Relaxed structures: KVCl6

Films of KVCl6 with (110) faces were cut to different thicknesses. Each has the bulk's composition, and bare surfaces. Indices refer to the conventional cell of the ordered crystal (F-43m). The in-plane lattice was held at the bulk's, and all atoms relaxed.

KVCl6 (F-43m), relaxed in r2SCAN+D3(BJ)-ATM:
{"group": "F-43m", "cell": {"a": 9.573}, "sites": [["Cl", "24g", 0.0137, 0.25, 0.25], ["K", "4a", 0, 0, 0], ["V", "4c", 0.25, 0.25, 0.25]]}

The (110) surface of KVCl6 (F-43m), 6.8 Å film, relaxed in HSE06:
16
Lattice="9.9108 0 0 0 7.008 0 0 0 19.5809" pbc="T T F"
Cl 7.091 1.618 6.235
Cl 7.091 5.39 6.235
Cl 9.593 0 7.376
V 7.398 0 7.67
Cl 5.203 0 8.201
K 5.223 3.504 8.906
Cl 7.693 1.573 9.371
Cl 7.693 5.435 9.371
Cl 2.738 1.931 10.21
Cl 2.738 5.077 10.21
K 0.267 0 10.674
Cl 0.248 3.504 11.38
V 2.443 3.504 11.911
Cl 4.638 3.504 12.205
Cl 2.136 1.886 13.346
Cl 2.136 5.122 13.346

The (110) surface of KVCl6 (F-43m), 6.8 Å film, relaxed in PBEsol:
16
Lattice="9.5998 0 0 0 6.7881 0 0 0 19.5809" pbc="T T F"
Cl 6.977 1.629 6.436
Cl 6.977 5.159 6.436
Cl 9.404 0 7.708
V 7.198 0 7.915
Cl 4.94 0 8.218
K 5.004 3.394 8.614
Cl 7.35 1.561 9.609
Cl 7.35 5.227 9.609
Cl 2.55 1.833 9.972
Cl 2.55 4.955 9.972
K 0.204 0 10.966
Cl 0.14 3.394 11.363
V 2.398 3.394 11.666
Cl 4.604 3.394 11.873
Cl 2.177 1.765 13.145
Cl 2.177 5.023 13.145

The (110) surface of KVCl6 (F-43m), 6.8 Å film, relaxed in r2SCAN:
16
Lattice="9.6966 0 0 0 6.8565 0 0 0 19.5809" pbc="T T F"
Cl 7.074 1.631 6.409
Cl 7.074 5.225 6.409
Cl 9.495 0 7.734
V 7.273 0 7.903
Cl 4.998 0 8.177
K 5.038 3.428 8.571
Cl 7.402 1.575 9.603
Cl 7.402 5.282 9.603
Cl 2.553 1.854 9.978
Cl 2.553 5.003 9.978
K 0.19 0 11.01
Cl 0.15 3.428 11.404
V 2.425 3.428 11.678
Cl 4.647 3.428 11.846
Cl 2.226 1.797 13.172
Cl 2.226 5.059 13.172

The (110) surface of KVCl6 (F-43m), 6.8 Å film, relaxed in r2SCAN+D3(BJ)-ATM:
16
Lattice="9.5733 0 0 0 6.7693 0 0 0 19.5809" pbc="T T F"
Cl 7.035 1.629 6.446
Cl 7.035 5.14 6.446
Cl 9.417 0 7.833
V 7.195 0 7.95
Cl 4.904 0 8.141
K 4.932 3.385 8.486
Cl 7.264 1.57 9.646
Cl 7.264 5.199 9.646
Cl 2.477 1.814 9.935
Cl 2.477 4.955 9.935
K 0.146 0 11.095
Cl 0.117 3.385 11.439
V 2.408 3.385 11.631
Cl 4.631 3.385 11.748
Cl 2.249 1.755 13.135
Cl 2.249 5.014 13.135

The (110) surface of KVCl6 (F-43m), 10.2 Å film, relaxed in HSE06:
24
Lattice="9.9108 0 0 0 7.008 0 0 0 22.975" pbc="T T F"
Cl 6.98 1.615 6.185
Cl 6.98 5.393 6.185
Cl 9.585 0 7.048
V 7.487 0 7.606
Cl 5.309 0 8.332
K 5.433 3.504 8.482
Cl 7.905 1.575 9.243
Cl 7.905 5.433 9.243
Cl 2.342 1.924 9.902
Cl 2.342 5.084 9.902
K 9.75 0 11.487
Cl 0.068 3.504 11.487
V 2.27 3.504 11.487
Cl 4.605 3.504 11.487
Cl 2.342 1.924 13.073
Cl 2.342 5.084 13.073
Cl 7.905 1.575 13.732
Cl 7.905 5.433 13.732
K 5.433 3.504 14.493
Cl 5.309 0 14.643
V 7.487 0 15.369
Cl 9.585 0 15.927
Cl 6.98 1.615 16.79
Cl 6.98 5.393 16.79

The (110) surface of KVCl6 (F-43m), 10.2 Å film, relaxed in PBEsol:
24
Lattice="9.5998 0 0 0 6.7881 0 0 0 22.975" pbc="T T F"
Cl 6.726 1.616 6.233
Cl 6.726 5.172 6.233
Cl 9.371 0 7.023
V 7.285 0 7.649
Cl 5.113 0 8.434
K 5.205 3.394 8.512
Cl 7.735 1.579 9.266
Cl 7.735 5.209 9.266
Cl 2.229 1.809 9.893
Cl 2.229 4.979 9.893
K 9.474 0 11.487
V 2.167 3.394 11.487
Cl 4.495 3.394 11.487
Cl 9.555 3.394 11.487
Cl 2.229 1.809 13.082
Cl 2.229 4.979 13.082
Cl 7.735 1.579 13.709
Cl 7.735 5.209 13.709
Cl 5.113 0 14.541
K 5.205 3.394 14.463
V 7.285 0 15.326
Cl 9.371 0 15.952
Cl 6.726 1.616 16.742
Cl 6.726 5.172 16.742

The (110) surface of KVCl6 (F-43m), 10.2 Å film, relaxed in r2SCAN:
24
Lattice="9.6966 0 0 0 6.8565 0 0 0 22.975" pbc="T T F"
Cl 6.826 1.62 6.23
Cl 6.826 5.237 6.23
Cl 9.457 0 7.115
V 7.339 0 7.676
Cl 5.128 0 8.388
K 5.201 3.428 8.459
Cl 7.738 1.591 9.31
Cl 7.738 5.266 9.31
Cl 2.304 1.833 9.885
Cl 2.304 5.023 9.885
K 9.584 0 11.487
Cl 0.03 3.428 11.487
V 2.254 3.428 11.487
Cl 4.587 3.428 11.487
Cl 2.304 1.833 13.09
Cl 2.304 5.023 13.09
Cl 7.738 1.591 13.665
Cl 7.738 5.266 13.665
K 5.201 3.428 14.516
Cl 5.128 0 14.587
V 7.339 0 15.299
Cl 9.457 0 15.86
Cl 6.826 1.62 16.745
Cl 6.826 5.237 16.745

The (110) surface of KVCl6 (F-43m), 13.6 Å film, relaxed in HSE06:
32
Lattice="9.9108 0 0 0 7.008 0 0 0 26.369" pbc="T T F"
Cl 6.944 1.618 6.157
Cl 6.944 5.39 6.157
Cl 9.583 0 6.913
V 7.508 0 7.552
Cl 5.359 0 8.365
K 5.489 3.504 8.534
Cl 7.991 1.575 9.174
Cl 7.991 5.433 9.174
Cl 2.414 1.928 9.888
Cl 2.414 5.08 9.888
K 9.79 0 11.457
Cl 0.121 3.504 11.473
V 2.341 3.504 11.475
Cl 4.637 3.504 11.564
Cl 2.358 1.912 13.061
Cl 2.358 5.096 13.061
Cl 7.313 1.592 13.308
Cl 7.313 5.416 13.308
Cl 9.592 0 14.805
Cl 5.076 0 14.896
V 7.296 0 14.894
K 4.835 3.504 14.912
Cl 7.369 1.576 16.481
Cl 7.369 5.432 16.481
Cl 3.036 1.929 17.195
Cl 3.036 5.079 17.195
K 0.534 0 17.835
Cl 0.404 3.504 18.004
V 2.553 3.504 18.817
Cl 4.627 3.504 19.456
Cl 1.988 1.886 20.212
Cl 1.988 5.122 20.212

The (110) surface of KVCl6 (F-43m), 13.6 Å film, relaxed in PBEsol:
32
Lattice="9.5998 0 0 0 6.7881 0 0 0 26.369" pbc="T T F"
Cl 6.712 1.613 6.293
Cl 6.712 5.175 6.293
Cl 9.383 0 7.002
V 7.32 0 7.694
Cl 5.175 0 8.553
K 5.268 3.394 8.595
Cl 7.82 1.582 9.292
Cl 7.82 5.206 9.292
Cl 2.278 1.815 9.925
Cl 2.278 4.973 9.925
K 9.508 0 11.547
V 2.234 3.394 11.522
Cl 0.009 3.394 11.557
Cl 4.533 3.394 11.579
Cl 2.275 1.799 13.114
Cl 2.275 4.99 13.114
Cl 7.075 1.595 13.255
Cl 7.075 5.193 13.255
Cl 4.809 0 14.812
V 7.033 0 14.847
Cl 9.333 0 14.79
K 4.708 3.394 14.822
Cl 7.078 1.579 16.444
Cl 7.078 5.209 16.444
Cl 3.02 1.812 17.077
Cl 3.02 4.976 17.077
K 0.468 0 17.774
Cl 0.375 3.394 17.816
V 2.52 3.394 18.675
Cl 4.584 3.394 19.367
Cl 1.912 1.781 20.076
Cl 1.912 5.007 20.076

The (110) surface of KVCl6 (F-43m), 13.6 Å film, relaxed in r2SCAN:
32
Lattice="9.6966 0 0 0 6.8565 0 0 0 26.369" pbc="T T F"
Cl 6.916 1.617 6.311
Cl 6.916 5.239 6.311
Cl 9.509 0 7.32
V 7.364 0 7.784
Cl 5.125 0 8.403
K 5.194 3.428 8.482
Cl 7.693 1.593 9.429
Cl 7.693 5.264 9.429
Cl 2.325 1.842 9.901
Cl 2.325 5.014 9.901
K 9.653 0 11.509
V 2.31 3.428 11.52
Cl 4.612 3.428 11.543
Cl 0.073 3.428 11.573
Cl 2.355 1.821 13.109
Cl 2.355 5.036 13.109
Cl 7.204 1.608 13.261
Cl 7.204 5.249 13.261
Cl 4.922 0 14.796
V 7.158 0 14.849
Cl 9.46 0 14.826
K 4.805 3.428 14.86
Cl 7.173 1.586 16.468
Cl 7.173 5.271 16.468
Cl 2.845 1.836 16.94
Cl 2.845 5.021 16.94
K 0.346 0 17.887
Cl 0.277 3.428 17.966
V 2.516 3.428 18.585
Cl 4.661 3.428 19.049
Cl 2.068 1.811 20.058
Cl 2.068 5.045 20.058

The (110) surface of KVCl6 (F-43m), 17.0 Å film, relaxed in HSE06:
40
Lattice="9.9108 0 0 0 7.008 0 0 0 29.7631" pbc="T T F"
Cl 6.97 1.618 6.104
Cl 6.97 5.39 6.104
Cl 9.607 0 6.864
V 7.532 0 7.498
Cl 5.383 0 8.309
K 5.506 3.504 8.488
Cl 8.012 1.575 9.123
Cl 8.012 5.433 9.123
Cl 2.444 1.932 9.809
Cl 2.444 5.076 9.809
K 9.802 0 11.412
Cl 0.136 3.504 11.386
V 2.357 3.504 11.4
Cl 4.651 3.504 11.524
Cl 2.356 1.906 12.981
Cl 2.356 5.102 12.981
Cl 7.364 1.588 13.291
Cl 7.364 5.42 13.291
Cl 5.114 0 14.882
V 7.357 0 14.882
Cl 9.607 0 14.882
K 4.863 3.504 14.882
Cl 7.364 1.588 16.472
Cl 7.364 5.42 16.472
Cl 2.356 1.906 16.782
Cl 2.356 5.102 16.782
Cl 4.651 3.504 18.239
K 9.802 0 18.351
Cl 0.136 3.504 18.377
V 2.357 3.504 18.364
Cl 2.444 1.932 19.954
Cl 2.444 5.076 19.954
Cl 8.012 1.575 20.64
Cl 8.012 5.433 20.64
K 5.506 3.504 21.275
Cl 5.383 0 21.454
V 7.532 0 22.265
Cl 9.607 0 22.9
Cl 6.97 1.618 23.659
Cl 6.97 5.39 23.659

The (110) surface of KVCl6 (F-43m), 17.0 Å film, relaxed in PBEsol:
40
Lattice="9.5998 0 0 0 6.7881 0 0 0 29.7631" pbc="T T F"
Cl 6.654 1.614 6.29
Cl 6.654 5.174 6.29
Cl 9.346 0 6.907
V 7.307 0 7.667
Cl 5.196 0 8.599
K 5.283 3.394 8.636
Cl 7.862 1.582 9.25
Cl 7.862 5.206 9.25
Cl 2.347 1.82 9.913
Cl 2.347 4.968 9.913
K 9.531 0 11.524
Cl 0.048 3.394 11.516
V 2.276 3.394 11.516
Cl 4.571 3.394 11.628
Cl 2.285 1.79 13.098
Cl 2.285 4.998 13.098
Cl 7.14 1.591 13.286
Cl 7.14 5.197 13.286
Cl 4.882 0 14.882
V 7.131 0 14.882
Cl 9.389 0 14.882
K 4.728 3.394 14.882
Cl 7.14 1.591 16.477
Cl 7.14 5.197 16.477
Cl 2.285 1.79 16.665
Cl 2.285 4.998 16.665
Cl 4.571 3.394 18.135
K 9.531 0 18.239
Cl 0.048 3.394 18.247
V 2.276 3.394 18.247
Cl 2.347 1.82 19.85
Cl 2.347 4.968 19.85
Cl 7.862 1.582 20.513
Cl 7.862 5.206 20.513
K 5.283 3.394 21.127
Cl 5.196 0 21.164
V 7.307 0 22.096
Cl 9.346 0 22.856
Cl 6.654 1.614 23.473
Cl 6.654 5.174 23.473

The (110) surface of KVCl6 (F-43m), 17.0 Å film, relaxed in r2SCAN:
40
Lattice="9.6966 0 0 0 6.8565 0 0 0 29.7631" pbc="T T F"
Cl 6.95 1.618 6.288
Cl 6.95 5.239 6.288
Cl 9.542 0 7.294
V 7.399 0 7.76
Cl 5.158 0 8.378
K 5.231 3.428 8.457
Cl 7.727 1.592 9.406
Cl 7.727 5.265 9.406
Cl 2.323 1.844 9.865
Cl 2.323 5.012 9.865
K 9.646 0 11.528
V 2.319 3.428 11.48
Cl 4.617 3.428 11.514
Cl 0.08 3.428 11.56
Cl 2.368 1.815 13.07
Cl 2.368 5.042 13.07
Cl 7.195 1.598 13.278
Cl 7.195 5.259 13.278
Cl 4.928 0 14.882
V 7.185 0 14.882
Cl 9.461 0 14.882
K 4.788 3.428 14.882
Cl 7.195 1.598 16.485
Cl 7.195 5.259 16.485
Cl 2.368 1.815 16.693
Cl 2.368 5.042 16.693
K 9.646 0 18.235
Cl 0.08 3.428 18.203
Cl 4.617 3.428 18.249
V 2.319 3.428 18.283
Cl 2.323 1.844 19.898
Cl 2.323 5.012 19.898
Cl 7.727 1.592 20.357
Cl 7.727 5.265 20.357
K 5.231 3.428 21.306
Cl 5.158 0 21.385
V 7.399 0 22.003
Cl 9.542 0 22.469
Cl 6.95 1.618 23.475
Cl 6.95 5.239 23.475
